Relaxed structures from a DFT study of B on Al's site next to a vacancy of Al in AlN (P63mc)

They can include metastable forms and reference structures, such as a clean host or a free molecule. Learned potentials proposed many of the starting structures, and made any amorphous part.

A periodic cell (Al148BN150, charge -1, net moment 2 μB), relaxed in r2SCAN:
299
Lattice="15.5355 0 0 -7.7677 13.4541 0 0 0 14.9367" pbc="T T T"
Al 9.329 1.741 0.008
Al 12.419 1.707 0.011
Al -0.009 1.77 0.002
Al 3.105 1.791 0.001
Al 6.211 1.798 0.003
Al 1.555 4.486 0.002
Al 4.662 4.488 0.002
Al 7.771 4.473 0.001
Al 10.87 4.468 0.007
Al -3.109 7.168 0.001
Al 0.003 7.181 -0.001
Al 3.108 7.175 0.003
Al 6.211 7.192 -0.001
Al 9.326 7.161 0.005
Al -1.547 9.87 0.003
Al 1.589 9.903 0.005
Al 4.635 9.891 0.02
Al -3.086 12.559 0.002
Al 0.033 12.579 0.009
B 3.045 12.574 0.036
N 3.08 12.566 1.695
N 0.017 1.807 1.908
N 3.114 1.799 1.904
N 6.212 1.799 1.904
N 9.31 1.793 1.902
N 12.412 1.798 1.907
N -1.557 4.481 1.9
N 1.559 4.492 1.905
N 4.662 4.489 1.904
N 7.766 4.484 1.902
N 10.868 4.484 1.907
N -3.108 7.173 1.903
N 0 7.178 1.9
N 3.107 7.176 1.903
N 6.212 7.178 1.901
N 9.323 7.165 1.907
N 7.775 9.845 1.906
N -4.657 9.864 1.901
N -1.552 9.867 1.902
N 1.556 9.868 1.898
N 4.655 9.864 1.899
N -6.192 12.564 1.905
N -3.094 12.56 1.904
N -0.004 12.564 1.901
N 6.21 12.562 2.091
Al 10.869 0.879 2.433
Al 13.986 0.926 2.449
Al 7.792 11.648 2.436
Al 1.562 11.673 2.435
Al 4.616 11.672 2.403
Al 1.557 0.896 2.486
Al 4.661 0.898 2.491
Al 7.761 0.901 2.492
Al 0.004 3.591 2.485
Al 3.108 3.589 2.491
Al 6.213 3.59 2.492
Al 9.319 3.585 2.489
Al 12.422 3.584 2.482
Al -1.554 6.274 2.485
Al 1.554 6.281 2.492
Al 4.662 6.282 2.491
Al 7.766 6.279 2.489
Al 10.875 6.274 2.493
Al -3.107 8.968 2.487
Al 0.001 8.971 2.486
Al 3.105 8.968 2.488
Al 6.218 8.976 2.485
Al 9.325 8.963 2.486
Al -4.653 11.661 2.482
Al -1.55 11.66 2.49
N 4.633 11.667 4.339
N 1.557 0.9 4.391
N 4.662 0.898 4.393
N 7.763 0.899 4.389
N 10.868 0.881 4.351
N 13.983 0.912 4.374
N 0.001 3.595 4.39
N 3.108 3.591 4.393
N 6.213 3.589 4.394
N 9.319 3.587 4.39
N 12.424 3.59 4.386
N -1.553 6.279 4.389
N 1.554 6.282 4.393
N 4.659 6.281 4.393
N 7.765 6.278 4.392
N 10.875 6.277 4.395
N -3.104 8.968 4.39
N 0.001 8.971 4.388
N 3.105 8.968 4.385
N 6.21 8.971 4.387
N 9.325 8.965 4.391
N -4.654 11.659 4.388
N -1.55 11.659 4.39
N 1.562 11.669 4.351
N 7.775 11.655 4.37
Al 6.21 12.56 4.921
Al -0.001 1.796 4.969
Al 3.106 1.795 4.979
Al 6.213 1.795 4.983
Al 9.323 1.789 4.964
Al 12.424 1.789 4.953
Al -1.556 4.483 4.977
Al 1.552 4.487 4.98
Al 4.66 4.487 4.982
Al 7.768 4.485 4.982
Al 10.874 4.483 4.979
Al -3.106 7.175 4.98
Al -0.001 7.177 4.98
Al 3.106 7.179 4.982
Al 6.213 7.18 4.98
Al 9.321 7.175 4.98
Al -4.66 9.866 4.976
Al -1.553 9.866 4.979
Al 1.555 9.874 4.963
Al 4.657 9.877 4.957
Al 7.768 9.869 4.966
Al -6.215 12.556 4.965
Al -3.106 12.557 4.979
Al 0.005 12.557 4.965
Al 3.104 12.559 4.971
N 6.209 12.556 6.841
N -0.003 1.794 6.873
N 3.108 1.795 6.879
N 6.215 1.794 6.883
N 9.321 1.793 6.867
N 12.423 1.792 6.859
N -1.556 4.484 6.879
N 1.552 4.487 6.881
N 4.66 4.487 6.883
N 7.767 4.485 6.883
N 10.873 4.482 6.881
N -3.107 7.175 6.882
N -0.002 7.177 6.882
N 3.106 7.18 6.884
N 6.213 7.178 6.881
N 9.32 7.174 6.881
N -4.66 9.866 6.878
N -1.553 9.866 6.882
N 1.553 9.87 6.868
N 4.658 9.872 6.863
N 7.766 9.867 6.871
N -6.215 12.556 6.87
N -3.106 12.557 6.88
N 0.002 12.557 6.869
N 3.105 12.557 6.868
Al 1.55 0.895 7.463
Al 4.659 0.897 7.471
Al 7.771 0.895 7.468
Al 10.875 0.899 7.459
Al 13.977 0.89 7.455
Al -0.003 3.585 7.469
Al 3.105 3.588 7.471
Al 6.214 3.589 7.473
Al 9.321 3.584 7.47
Al 12.428 3.58 7.468
Al -1.555 6.276 7.473
Al 1.552 6.28 7.472
Al 4.66 6.282 7.472
Al 7.766 6.281 7.472
Al 10.874 6.277 7.471
Al -3.109 8.97 7.472
Al 0.002 8.972 7.471
Al 3.108 8.978 7.468
Al 6.211 8.976 7.465
Al 9.318 8.972 7.467
Al -4.664 11.661 7.467
Al -1.552 11.662 7.469
Al 1.552 11.661 7.463
Al 4.666 11.665 7.456
Al 7.76 11.665 7.456
N 1.551 0.897 9.36
N 4.66 0.897 9.37
N 7.771 0.895 9.372
N 10.872 0.899 9.352
N 13.976 0.891 9.36
N -0.003 3.586 9.368
N 3.106 3.589 9.37
N 6.213 3.589 9.372
N 9.319 3.582 9.373
N 12.427 3.578 9.37
N -1.554 6.275 9.375
N 1.552 6.28 9.373
N 4.659 6.282 9.372
N 7.765 6.28 9.372
N 10.874 6.275 9.371
N -3.108 8.969 9.372
N 0.004 8.972 9.374
N 3.107 8.979 9.375
N 6.206 8.975 9.367
N 9.319 8.97 9.365
N -4.662 11.66 9.366
N -1.551 11.662 9.372
N 1.55 11.66 9.358
N 4.662 11.664 9.354
N 7.76 11.664 9.357
Al 3.107 12.561 9.936
Al -0.007 1.786 9.962
Al 3.101 1.791 9.961
Al 6.214 1.792 9.96
Al 9.329 1.788 9.97
Al 12.424 1.781 9.974
Al -1.557 4.476 9.968
Al 1.549 4.482 9.963
Al 4.658 4.486 9.962
Al 7.769 4.485 9.963
Al 10.876 4.479 9.964
Al -3.109 7.173 9.964
Al -0.002 7.176 9.965
Al 3.106 7.181 9.961
Al 6.213 7.184 9.964
Al 9.32 7.178 9.963
Al -4.666 9.868 9.965
Al -1.555 9.867 9.963
Al 1.554 9.876 9.971
Al 4.661 9.883 9.972
Al 7.764 9.874 9.963
Al -6.222 12.556 9.963
Al -3.111 12.556 9.963
Al 0.005 12.555 9.968
Al 6.212 12.556 9.981
N 7.762 9.862 11.847
N -6.216 12.56 11.849
N 3.098 12.562 11.811
N -0.002 1.786 11.85
N 3.108 1.795 11.858
N 6.215 1.794 11.858
N 9.33 1.781 11.877
N 12.406 1.77 11.87
N -1.561 4.473 11.869
N 1.55 4.485 11.86
N 4.66 4.488 11.861
N 7.77 4.482 11.864
N 10.874 4.477 11.861
N -3.108 7.172 11.863
N -0.002 7.179 11.866
N 3.106 7.183 11.86
N 6.211 7.184 11.865
N 9.322 7.173 11.859
N -4.663 9.866 11.863
N -1.553 9.866 11.862
N 1.555 9.886 11.879
N 4.655 9.896 11.882
N 6.199 12.548 11.882
N -3.102 12.555 11.861
N 0.013 12.553 11.873
Al 6.213 3.588 12.45
Al 10.873 0.85 12.487
Al 1.546 0.89 12.454
Al 4.658 0.896 12.45
Al 7.766 0.897 12.454
Al 13.981 0.877 12.511
Al -0.004 3.57 12.461
Al 3.104 3.586 12.451
Al 9.326 3.577 12.454
Al 12.421 3.559 12.467
Al -1.556 6.269 12.455
Al 1.553 6.278 12.451
Al 4.66 6.284 12.451
Al 7.767 6.282 12.451
Al 10.873 6.271 12.452
Al -3.111 8.969 12.453
Al 0.003 8.977 12.455
Al 3.11 8.978 12.456
Al 6.213 8.99 12.455
Al 9.311 8.974 12.461
Al -4.671 11.664 12.461
Al -1.548 11.661 12.453
Al 1.589 11.688 12.477
Al 4.63 11.709 12.476
Al 7.758 11.661 12.522
N 1.567 0.9 14.35
N 4.668 0.9 14.35
N 7.757 0.901 14.349
N 13.977 1.047 14.331
N 6.214 3.589 14.349
N 1.556 6.284 14.349
N 7.912 11.567 14.33
N 10.845 0.687 14.42
N 0.015 3.598 14.355
N 3.113 3.592 14.351
N 9.326 3.551 14.355
N 12.391 3.556 14.362
N -1.553 6.27 14.354
N 4.661 6.282 14.35
N 7.764 6.273 14.352
N 10.876 6.261 14.352
N 9.334 8.929 14.355
N -3.098 8.966 14.353
N 0.022 8.995 14.355
N 3.105 8.963 14.351
N 6.189 8.998 14.354
N -4.618 11.664 14.355
N -1.512 11.664 14.352
N 4.198 11.677 14.368
N 1.682 11.758 14.411
Al -1.565 4.451 14.931
Al -4.668 9.869 14.931
Al 7.778 9.884 14.934
Al -6.231 12.544 14.93

A periodic cell (Al148BN150, charge -2, net moment 1 μB), relaxed in r2SCAN:
299
Lattice="15.5355 0 0 -7.7677 13.4541 0 0 0 14.9367" pbc="T T T"
Al 0.021 1.784 0.002
Al 3.149 1.794 0.031
B 6.256 1.832 0.042
Al 9.265 1.807 0.009
Al 12.416 1.795 0.003
Al 4.674 4.433 0.008
Al 7.767 4.442 0.011
Al -1.552 4.48 0.004
Al 1.555 4.48 0.006
Al 10.878 4.484 0.005
Al -3.109 7.184 0
Al 0 7.173 0.004
Al 3.109 7.17 0
Al 6.214 7.167 0.004
Al 9.313 7.157 0.003
Al 4.654 9.871 0.002
Al -6.19 12.532 -0.001
Al -0.095 12.591 0.005
Al 3.093 12.568 0.009
Al 6.201 12.559 0.008
N 6.229 1.813 1.695
N 0.003 1.793 1.904
N 3.107 1.803 1.905
N 9.323 1.802 1.903
N 12.427 1.795 1.904
N -1.552 4.481 1.905
N 1.553 4.485 1.905
N 4.659 4.483 1.901
N 7.774 4.484 1.903
N 10.879 4.483 1.905
N -3.108 7.169 1.904
N 0.002 7.167 1.906
N 3.108 7.174 1.902
N 6.213 7.174 1.904
N 9.316 7.163 1.905
N -4.667 9.851 1.904
N -1.554 9.852 1.904
N 1.551 9.871 1.899
N 4.657 9.868 1.904
N 7.762 9.864 1.902
N -6.235 12.56 1.907
N 0.004 12.567 1.903
N 3.109 12.563 1.908
N 6.203 12.56 1.909
N -3.11 12.57 2.205
Al 4.687 0.889 2.429
Al 7.743 0.904 2.429
Al 6.217 3.565 2.436
Al 1.565 0.885 2.488
Al 10.869 0.899 2.488
Al 13.984 0.897 2.49
Al 0.003 3.584 2.492
Al 3.107 3.585 2.492
Al 9.324 3.589 2.491
Al 12.43 3.587 2.493
Al -1.554 6.28 2.49
Al 1.553 6.278 2.492
Al 4.661 6.275 2.487
Al 7.766 6.276 2.491
Al 10.876 6.28 2.49
Al -3.11 8.98 2.481
Al -0.009 8.973 2.481
Al 3.099 8.974 2.484
Al 6.214 8.971 2.487
Al 9.325 8.97 2.481
Al -4.647 11.671 2.455
Al -1.575 11.668 2.456
Al 1.541 11.67 2.479
Al 4.655 11.663 2.494
Al 7.768 11.662 2.486
N 1.556 0.901 4.392
N 7.755 0.912 4.352
N 10.874 0.9 4.39
N 13.981 0.9 4.394
N 4.677 0.97 4.375
N 0 3.588 4.395
N 3.101 3.601 4.389
N 6.22 3.586 4.353
N 9.325 3.592 4.389
N 12.429 3.588 4.395
N -1.553 6.275 4.393
N 1.555 6.277 4.394
N 4.661 6.279 4.39
N 7.764 6.277 4.391
N 10.874 6.275 4.393
N -3.108 8.964 4.391
N 0.007 8.959 4.388
N 3.106 8.968 4.389
N 6.209 8.968 4.391
N 9.311 8.957 4.388
N -4.708 11.635 4.401
N -1.509 11.633 4.397
N 1.563 11.663 4.385
N 4.657 11.66 4.396
N 7.752 11.659 4.392
Al -3.106 12.565 4.801
Al 0.005 1.792 4.98
Al 3.117 1.801 4.968
Al 6.216 1.804 4.979
Al 9.311 1.793 4.961
Al 12.427 1.793 4.982
Al -1.552 4.484 4.982
Al 1.554 4.486 4.983
Al 4.666 4.479 4.964
Al 7.765 4.482 4.966
Al 10.875 4.485 4.982
Al -3.108 7.179 4.976
Al 0.001 7.176 4.978
Al 3.107 7.176 4.98
Al 6.213 7.176 4.979
Al 9.318 7.174 4.978
Al -4.668 9.866 4.97
Al -1.549 9.866 4.97
Al 1.549 9.871 4.972
Al 4.658 9.866 4.979
Al 7.767 9.866 4.974
Al -6.218 12.552 4.974
Al -0.002 12.561 4.955
Al 3.104 12.558 4.978
Al 6.211 12.557 4.98
N -3.107 12.563 6.8
N -0.002 1.796 6.882
N 3.104 1.8 6.872
N 6.223 1.803 6.876
N 9.322 1.796 6.866
N 12.428 1.794 6.884
N -1.553 4.483 6.884
N 1.556 4.485 6.886
N 4.663 4.485 6.87
N 7.767 4.485 6.871
N 10.874 4.483 6.884
N -3.107 7.169 6.877
N 0.002 7.173 6.881
N 3.108 7.176 6.883
N 6.213 7.175 6.883
N 9.319 7.172 6.88
N -4.664 9.858 6.874
N -1.552 9.86 6.875
N 1.554 9.868 6.876
N 4.659 9.866 6.883
N 7.764 9.865 6.877
N -6.223 12.563 6.878
N 0.008 12.567 6.862
N 3.107 12.56 6.881
N 6.21 12.559 6.882
Al 4.661 0.88 7.43
Al -4.645 11.669 7.427
Al -1.567 11.673 7.425
Al 1.559 0.898 7.466
Al 7.77 0.896 7.458
Al 10.87 0.898 7.47
Al 13.983 0.897 7.473
Al 0.002 3.586 7.473
Al 3.113 3.583 7.471
Al 6.215 3.589 7.466
Al 9.317 3.585 7.468
Al 12.428 3.587 7.473
Al -1.554 6.28 7.47
Al 1.553 6.279 7.474
Al 4.661 6.275 7.472
Al 7.768 6.276 7.47
Al 10.874 6.28 7.47
Al -3.108 8.97 7.459
Al -0.002 8.973 7.466
Al 3.103 8.972 7.473
Al 6.214 8.971 7.472
Al 9.322 8.971 7.466
Al 1.546 11.664 7.466
Al 4.658 11.662 7.472
Al 7.769 11.661 7.467
N 4.663 0.892 9.338
N 7.773 0.9 9.349
N -4.654 11.663 9.338
N -1.556 11.667 9.339
N 1.56 0.903 9.366
N 10.87 0.901 9.373
N 13.983 0.898 9.374
N 0.002 3.587 9.374
N 3.114 3.585 9.377
N 6.215 3.593 9.361
N 9.318 3.586 9.373
N 12.429 3.587 9.373
N -1.553 6.277 9.37
N 1.555 6.278 9.374
N 4.66 6.275 9.376
N 7.767 6.274 9.373
N 10.874 6.277 9.369
N -3.107 8.965 9.352
N 0.003 8.969 9.364
N 3.104 8.971 9.375
N 6.212 8.97 9.373
N 9.317 8.968 9.364
N 1.549 11.663 9.366
N 4.657 11.662 9.372
N 7.766 11.659 9.364
Al 6.214 1.788 9.929
Al -4.657 9.874 9.949
Al -1.559 9.876 9.947
Al 0.008 1.789 9.966
Al 3.124 1.781 9.965
Al 9.31 1.789 9.972
Al 12.427 1.791 9.965
Al -1.551 4.485 9.963
Al 1.559 4.482 9.963
Al 4.668 4.478 9.974
Al 7.762 4.48 9.97
Al 10.873 4.485 9.961
Al -3.107 7.182 9.96
Al -0.001 7.181 9.964
Al 3.107 7.177 9.967
Al 6.215 7.176 9.965
Al 9.321 7.179 9.964
Al 1.546 9.874 9.968
Al 4.659 9.869 9.966
Al 7.772 9.869 9.966
Al -6.204 12.554 9.951
Al -3.106 12.557 9.964
Al -0.012 12.565 9.962
Al 3.099 12.557 9.965
Al 6.217 12.555 9.965
N 6.221 1.798 11.806
N -4.657 9.859 11.831
N -1.561 9.862 11.829
N -6.218 12.565 11.832
N 0.009 1.791 11.866
N 3.138 1.781 11.876
N 9.305 1.793 11.878
N 12.425 1.792 11.865
N -1.55 4.482 11.862
N 1.561 4.48 11.862
N 4.676 4.473 11.881
N 7.757 4.474 11.875
N 10.873 4.482 11.86
N -3.107 7.17 11.857
N 0.002 7.176 11.86
N 3.11 7.174 11.867
N 6.213 7.175 11.864
N 9.317 7.171 11.861
N 1.546 9.877 11.868
N 4.658 9.868 11.864
N 7.769 9.868 11.864
N -3.106 12.57 11.86
N -0.005 12.59 11.852
N 3.101 12.56 11.861
N 6.212 12.557 11.86
Al -3.109 8.982 12.449
Al 1.576 0.882 12.454
Al 4.72 0.886 12.474
Al 7.724 0.915 12.485
Al 10.862 0.896 12.456
Al 13.986 0.894 12.453
Al 6.218 3.539 12.479
Al 0.005 3.583 12.454
Al 3.114 3.574 12.459
Al 9.32 3.587 12.457
Al 12.429 3.587 12.452
Al -1.554 6.282 12.453
Al 1.552 6.278 12.454
Al 4.665 6.27 12.458
Al 7.765 6.272 12.455
Al 10.875 6.281 12.452
Al -0.019 8.983 12.463
Al 3.098 8.977 12.457
Al 6.217 8.973 12.456
Al 9.335 8.979 12.463
Al -4.655 11.662 12.509
Al -1.565 11.662 12.506
Al 1.525 11.681 12.469
Al 4.655 11.666 12.455
Al 7.783 11.667 12.463
N -3.112 8.955 14.342
N -4.829 11.572 14.296
N -1.414 11.579 14.295
N 1.593 0.903 14.353
N 10.84 0.911 14.356
N 13.979 0.903 14.354
N 7.599 1.025 14.417
N 4.906 1.292 14.36
N 6.233 3.432 14.409
N 0.002 3.583 14.352
N 3.103 3.588 14.352
N 9.329 3.592 14.351
N 12.429 3.586 14.35
N 4.67 6.247 14.357
N 7.749 6.239 14.354
N -1.554 6.268 14.352
N 1.557 6.269 14.351
N 10.874 6.268 14.351
N 0.003 8.941 14.354
N 9.302 8.926 14.355
N 3.099 8.972 14.355
N 6.207 8.963 14.354
N 1.551 11.708 14.361
N 4.646 11.668 14.353
N 7.724 11.67 14.356
Al -4.659 9.901 14.928
Al -1.57 9.908 14.929
Al 1.523 9.895 14.929
Al 7.778 9.873 14.931

A periodic cell (Al148BN150, charge -3), relaxed in r2SCAN:
299
Lattice="15.5355 0 0 -7.7677 13.4541 0 0 0 14.9367" pbc="T T T"
Al 9.346 1.726 0.001
Al 3.102 1.791 0.001
Al 6.215 1.799 0.005
Al 1.557 4.49 0.005
Al 4.664 4.492 0.004
Al 7.773 4.474 0.002
Al 10.871 4.464 0.006
Al -3.111 7.167 0.002
Al 0.003 7.18 0
Al 3.106 7.181 0.007
Al 6.205 7.211 -0.001
Al 9.322 7.165 0.007
Al -1.55 9.872 0.003
B 3.116 12.494 0.006
Al -3.091 12.56 0.004
Al 0.027 12.573 0.011
N 3.083 12.551 1.702
N 0.02 1.808 1.905
N 3.114 1.799 1.907
N 6.212 1.8 1.907
N 9.313 1.789 1.901
N 12.417 1.791 1.899
N -1.557 4.48 1.901
N 1.561 4.493 1.909
N 4.664 4.488 1.907
N 7.767 4.483 1.904
N 10.867 4.483 1.908
N -3.109 7.172 1.905
N -0.002 7.175 1.904
N 3.106 7.17 1.909
N 6.213 7.178 1.903
N 9.323 7.164 1.909
N 7.775 9.848 1.905
N -4.659 9.864 1.904
N -1.555 9.866 1.905
N 1.551 9.863 1.9
N 4.653 9.856 1.896
N -6.192 12.563 1.905
N -3.096 12.561 1.908
N -0.012 12.565 1.908
N 6.22 12.557 2.327
Al 10.882 0.858 2.416
Al 1.573 11.674 2.425
Al 4.651 11.683 2.39
Al 1.547 0.892 2.483
Al 4.659 0.898 2.491
Al 7.766 0.898 2.489
Al 13.989 0.892 2.46
Al 0.003 3.582 2.483
Al 3.107 3.589 2.491
Al 6.214 3.59 2.493
Al 9.322 3.577 2.484
Al 12.424 3.568 2.475
Al -1.555 6.269 2.484
Al 1.554 6.281 2.493
Al 4.662 6.285 2.491
Al 7.764 6.281 2.488
Al 10.873 6.271 2.493
Al -3.11 8.968 2.487
Al 0.003 8.972 2.484
Al 3.112 8.975 2.48
Al 6.211 8.99 2.477
Al 9.316 8.968 2.485
Al -4.661 11.664 2.483
Al -1.551 11.661 2.491
Al 7.769 11.662 2.463
N 10.867 0.88 4.348
N 1.559 0.9 4.394
N 4.664 0.899 4.395
N 7.761 0.899 4.39
N 13.985 0.976 4.4
N 0.008 3.605 4.39
N 3.11 3.592 4.395
N 6.213 3.589 4.396
N 9.318 3.586 4.389
N 12.419 3.598 4.383
N -1.554 6.279 4.39
N 1.552 6.281 4.396
N 4.66 6.278 4.395
N 7.765 6.275 4.393
N 10.875 6.276 4.395
N -3.105 8.965 4.392
N -0.003 8.969 4.389
N 3.096 8.955 4.384
N 6.211 8.969 4.388
N 9.331 8.953 4.392
N 4.575 11.629 4.363
N 7.836 11.62 4.405
N -4.641 11.658 4.391
N -1.553 11.657 4.394
N 1.545 11.666 4.35
Al 6.206 12.554 4.701
Al -0.002 1.803 4.975
Al 3.105 1.793 4.977
Al 6.215 1.794 4.982
Al 9.329 1.783 4.958
Al 12.423 1.793 4.955
Al -1.557 4.479 4.971
Al 1.553 4.488 4.98
Al 4.661 4.488 4.983
Al 7.769 4.484 4.981
Al 10.874 4.481 4.976
Al -3.107 7.173 4.979
Al -0.002 7.177 4.979
Al 3.105 7.178 4.981
Al 6.213 7.184 4.977
Al 9.322 7.172 4.979
Al -4.662 9.866 4.974
Al -1.554 9.865 4.979
Al 1.556 9.875 4.957
Al 4.647 9.874 4.958
Al 7.774 9.862 4.976
Al 3.097 12.55 4.967
Al -6.207 12.551 4.976
Al -3.103 12.556 4.98
Al 0.004 12.555 4.962
N 6.209 12.555 6.775
N 0.007 1.801 6.877
N 3.113 1.799 6.878
N 6.216 1.795 6.884
N 9.318 1.794 6.864
N 12.413 1.798 6.862
N -1.557 4.485 6.876
N 1.555 4.489 6.882
N 4.661 4.487 6.884
N 7.768 4.484 6.883
N 10.872 4.484 6.88
N -3.107 7.174 6.883
N -0.002 7.177 6.883
N 3.105 7.178 6.885
N 6.213 7.173 6.88
N 9.321 7.171 6.882
N -4.659 9.864 6.878
N -1.554 9.865 6.883
N 1.551 9.869 6.866
N 4.656 9.859 6.864
N 7.767 9.853 6.879
N -6.203 12.561 6.878
N -3.103 12.558 6.882
N -0.001 12.556 6.869
N 3.093 12.561 6.867
Al 13.976 0.87 7.413
Al 4.68 11.673 7.415
Al 7.742 11.674 7.417
Al 1.552 0.897 7.461
Al 4.66 0.897 7.471
Al 7.773 0.894 7.467
Al 10.874 0.896 7.457
Al -0.003 3.584 7.468
Al 3.106 3.588 7.472
Al 6.214 3.589 7.474
Al 9.322 3.581 7.469
Al 12.428 3.578 7.466
Al -1.555 6.274 7.474
Al 1.553 6.281 7.474
Al 4.66 6.284 7.473
Al 7.766 6.281 7.473
Al 10.873 6.275 7.473
Al -3.11 8.97 7.473
Al 0.004 8.973 7.472
Al 3.109 8.981 7.47
Al 6.207 8.976 7.465
Al 9.317 8.972 7.469
Al -4.664 11.661 7.469
Al -1.55 11.662 7.471
Al 1.555 11.661 7.464
N 10.869 0.899 9.346
N 13.977 0.889 9.333
N 4.662 11.665 9.326
N 7.758 11.666 9.334
N 1.558 0.9 9.353
N 4.662 0.897 9.37
N 7.77 0.895 9.371
N -0.002 3.592 9.364
N 3.107 3.59 9.37
N 6.214 3.589 9.373
N 9.32 3.582 9.371
N 12.428 3.583 9.365
N -1.554 6.276 9.375
N 1.553 6.282 9.374
N 4.659 6.282 9.373
N 7.765 6.28 9.373
N 10.874 6.275 9.373
N -3.108 8.968 9.374
N 0.003 8.972 9.375
N 3.105 8.979 9.374
N 6.204 8.973 9.363
N 9.322 8.969 9.365
N -4.658 11.658 9.365
N -1.55 11.662 9.373
N 1.549 11.658 9.357
Al -0.01 1.782 9.947
Al -6.229 12.557 9.95
Al 3.117 12.556 9.942
Al 3.1 1.791 9.962
Al 6.216 1.791 9.963
Al 9.333 1.784 9.973
Al 12.429 1.776 9.961
Al -1.557 4.474 9.97
Al 1.548 4.482 9.965
Al 4.658 4.489 9.965
Al 7.771 4.485 9.966
Al 10.878 4.476 9.967
Al -3.109 7.173 9.968
Al -0.001 7.177 9.969
Al 3.107 7.187 9.966
Al 6.212 7.189 9.967
Al 9.32 7.181 9.967
Al -4.667 9.869 9.969
Al -1.554 9.868 9.967
Al 1.558 9.879 9.979
Al 4.662 9.896 9.976
Al 7.76 9.881 9.952
Al -3.111 12.555 9.966
Al 0.01 12.554 9.974
Al 6.204 12.555 9.976
N 0.008 1.791 11.827
N 12.405 1.775 11.847
N 7.762 9.861 11.832
N -6.212 12.566 11.831
N 3.098 12.562 11.808
N 3.112 1.798 11.857
N 6.216 1.795 11.86
N 9.327 1.783 11.874
N -1.56 4.474 11.868
N 1.552 4.487 11.86
N 4.661 4.49 11.862
N 7.771 4.484 11.865
N 10.874 4.478 11.861
N -3.109 7.173 11.865
N -0.003 7.179 11.868
N 3.106 7.185 11.861
N 6.212 7.184 11.865
N 9.321 7.174 11.861
N -4.664 9.867 11.865
N -1.555 9.866 11.865
N 1.554 9.884 11.88
N 4.657 9.897 11.873
N 6.194 12.549 11.866
N -3.104 12.557 11.861
N 0.01 12.553 11.872
Al 1.541 0.89 12.449
Al 10.884 0.845 12.488
Al 4.658 0.896 12.454
Al 7.771 0.894 12.459
Al 13.985 0.879 12.516
Al 12.425 3.548 12.472
Al -0.004 3.563 12.465
Al 3.104 3.588 12.454
Al 6.214 3.589 12.452
Al 9.328 3.574 12.458
Al -1.556 6.267 12.46
Al 1.556 6.28 12.456
Al 4.659 6.29 12.455
Al 7.765 6.286 12.455
Al 10.871 6.27 12.456
Al -3.113 8.971 12.459
Al 0.007 8.98 12.462
Al 3.119 8.991 12.473
Al 6.208 9.003 12.456
Al 9.302 8.983 12.465
Al -4.681 11.669 12.465
Al -1.547 11.664 12.459
Al 1.6 11.689 12.505
Al 7.75 11.67 12.515
Al 4.626 11.717 12.576
N 1.573 0.906 14.343
N 13.998 1.084 14.297
N 7.942 11.561 14.299
N 10.853 0.701 14.402
N 4.669 0.904 14.352
N 7.753 0.904 14.352
N 0.029 3.615 14.355
N 3.117 3.595 14.353
N 6.214 3.591 14.351
N 9.322 3.552 14.357
N 12.387 3.566 14.362
N -1.555 6.27 14.357
N 1.557 6.283 14.353
N 4.662 6.281 14.353
N 7.759 6.274 14.355
N 10.872 6.262 14.355
N 3.093 8.942 14.358
N 9.331 8.927 14.357
N -3.104 8.966 14.356
N 0.012 8.988 14.358
N 6.183 9.004 14.351
N -4.614 11.668 14.356
N -1.529 11.665 14.355
N 1.619 11.747 14.415
N 4.239 11.674 14.383
Al 12.445 1.679 14.931
Al -0.022 1.771 14.928
Al -1.564 4.441 14.928
Al -4.677 9.875 14.931
Al 1.591 9.913 14.934
Al 7.763 9.905 14.931
Al 4.613 9.965 14.934
Al -6.242 12.545 14.927
